Relaxed surfaces of YCuSn (P63mc)

Miller indices refer to the conventional cell with roughly a = 4.5 Å, c = 7.3 Å. A slab's termination, or an adsorbate's site, needn't be the most stable one. Unless it was free, the lattice is the bulk crystal's, which may come from another functional.

A (10-12) slab (6 Cu, 6 Sn and 6 Y atoms), relaxed in RPBE with the first 6 atoms held:
18
Lattice="4.5905 0 0 0 10.8518 0 0 0 22.0982" pbc="T T F"
Sn 0 10.63 10.356
Cu 2.295 5.655 10.841
Y 2.295 2.104 10.912
Y 0 7.53 10.912
Sn 0 4.233 11.257
Cu 2.295 10.11 11.743
Sn 2.295 2.73 7.675
Y 0 4.939 8.157
Cu 0 8.488 8.312
Y 2.295 10.426 8.274
Sn 2.295 7.136 8.45
Cu 0 2.008 8.88
Cu 0 2.265 13.103
Sn 2.295 7.684 13.182
Y 2.295 4.483 13.56
Cu 0 6.415 13.621
Y 0 9.986 13.643
Sn 2.295 1.212 14.022

A (10-12) slab (6 Cu, 6 Sn and 6 Y atoms), relaxed in RPBE with the first 10 atoms held:
18
Lattice="4.5905 0 0 0 10.8518 0 0 0 22.0982" pbc="T T F"
Sn 2.295 2.73 6.425
Y 0 4.939 6.907
Y 2.295 10.426 7.024
Cu 0 8.488 7.062
Sn 2.295 7.136 7.2
Cu 0 2.008 7.63
Sn 0 10.63 9.106
Cu 2.295 5.655 9.591
Y 2.295 2.104 9.662
Y 0 7.53 9.662
Sn 0 4.33 10.144
Cu 2.295 10.033 10.485
Cu 0 2.238 11.844
Sn 2.295 7.67 11.955
Y 2.295 4.472 12.362
Cu 0 6.403 12.354
Y 0 9.973 12.395
Sn 2.295 1.2 12.767

A (10-12) slab (6 Cu, 6 Sn and 6 Y atoms), relaxed in RPBE with the first 8 atoms held:
18
Lattice="4.5905 0 0 0 10.8518 0 0 0 22.0982" pbc="T T F"
Sn 2.295 1.212 6.827
Cu 0 6.415 7.227
Y 0 9.986 7.205
Y 2.295 4.483 7.288
Cu 0 2.265 7.745
Sn 2.295 7.684 7.667
Cu 2.295 10.11 9.106
Sn 0 4.233 9.591
Y 2.295 2.084 10.006
Y 0 7.45 9.952
Cu 2.295 5.431 10.318
Sn 0 10.597 10.441
Cu 0 1.918 12.03
Sn 2.295 7.114 12.485
Cu 0 8.461 12.533
Y 2.295 10.384 12.55
Y 0 4.889 12.727
Sn 2.295 2.696 13.203

A (10-12) slab with C added as an adsorbate (1 C, 12 Cu, 12 Sn and 12 Y atoms), relaxed in RPBE with the first 20 atoms held:
37
Lattice="9.1809 0 0 0 10.8518 0 0 0 22.0982" pbc="T T F"
Sn 2.295 2.73 6.425
Sn 6.886 2.73 6.425
Y 0 4.939 6.907
Y 4.59 4.939 6.907
Y 2.295 10.426 7.024
Y 6.886 10.426 7.024
Cu 0 8.488 7.062
Cu 4.59 8.488 7.062
Sn 2.295 7.136 7.2
Sn 6.886 7.136 7.2
Cu 0 2.008 7.63
Cu 4.59 2.008 7.63
Sn 0 10.63 9.106
Sn 4.59 10.63 9.106
Cu 2.295 5.655 9.591
Cu 6.886 5.655 9.591
Y 2.295 2.104 9.662
Y 6.886 2.104 9.662
Y 0 7.53 9.662
Y 4.59 7.53 9.662
Sn 0 4.297 10.111
Sn 4.59 4.341 10.126
Cu 2.298 10.069 10.475
Cu 6.883 10.069 10.475
Cu 4.59 2.245 11.819
Sn 2.27 7.727 11.935
Sn 6.911 7.727 11.935
Cu 0 2.494 12.327
Cu 0 6.479 12.447
Cu 4.59 6.643 12.419
Y 0 10.033 12.38
Y 4.59 9.995 12.403
C 0 4.507 12.526
Y 2.295 4.519 12.464
Y 6.886 4.519 12.464
Sn 2.305 1.199 12.74
Sn 6.876 1.199 12.739

A (10-12) slab with C added as an adsorbate (1 C, 12 Cu, 12 Sn and 12 Y atoms), relaxed in RPBE with the first 16 atoms held:
37
Lattice="9.1809 0 0 0 10.8518 0 0 0 22.0982" pbc="T T F"
Sn 2.295 1.212 6.827
Sn 6.886 1.212 6.827
Cu 0 6.415 7.227
Cu 4.59 6.415 7.227
Y 0 9.986 7.205
Y 4.59 9.986 7.205
Y 2.295 4.483 7.288
Y 6.886 4.483 7.288
Cu 0 2.265 7.745
Cu 4.59 2.265 7.745
Sn 2.295 7.684 7.667
Sn 6.886 7.684 7.667
Cu 2.295 10.11 9.106
Cu 6.886 10.11 9.106
Sn 0 4.233 9.591
Sn 4.59 4.233 9.591
Y 2.304 2.042 9.971
Y 6.877 2.042 9.971
Y 0 7.435 10.016
Y 4.591 7.39 9.963
Sn 0 10.702 10.316
Sn 4.59 10.541 10.444
Cu 2.296 4.974 10.787
Cu 6.885 4.974 10.788
Cu 4.59 1.859 12.043
Cu 0 1.544 12.514
Sn 2.281 7.066 12.52
Sn 6.9 7.066 12.52
Cu 4.59 8.324 12.564
C 0 10.325 12.631
Y 2.285 10.326 12.634
Y 6.896 10.326 12.634
Y 0 4.857 12.805
Y 4.59 4.895 12.833
Cu 0 8.354 12.754
Sn 2.306 2.783 13.079
Sn 6.875 2.783 13.079

A (10-12) slab (12 Cu, 12 Sn and 12 Y atoms), relaxed in RPBE with the first 20 atoms held:
36
Lattice="9.1809 0 0 0 10.8518 0 0 0 22.0982" pbc="T T F"
Sn 2.295 2.73 6.425
Sn 6.886 2.73 6.425
Y 0 4.939 6.907
Y 4.59 4.939 6.907
Y 2.295 10.426 7.024
Y 6.886 10.426 7.024
Cu 0 8.488 7.062
Cu 4.59 8.488 7.062
Sn 2.295 7.136 7.2
Sn 6.886 7.136 7.2
Cu 0 2.008 7.63
Cu 4.59 2.008 7.63
Sn 0 10.63 9.106
Sn 4.59 10.63 9.106
Cu 2.295 5.655 9.591
Cu 6.886 5.655 9.591
Y 2.295 2.104 9.662
Y 6.886 2.104 9.662
Y 0 7.53 9.662
Y 4.59 7.53 9.662
Sn 0 4.333 10.143
Sn 4.59 4.333 10.142
Cu 2.295 10.017 10.481
Cu 6.886 10.017 10.481
Cu 0 2.227 11.827
Cu 4.59 2.221 11.818
Sn 2.294 7.668 11.97
Sn 6.887 7.668 11.97
Cu 0 6.393 12.35
Y 2.297 4.478 12.366
Y 6.884 4.478 12.366
Cu 4.59 6.401 12.351
Y 0 9.972 12.4
Y 4.59 9.97 12.4
Sn 2.296 1.21 12.771
Sn 6.885 1.21 12.771
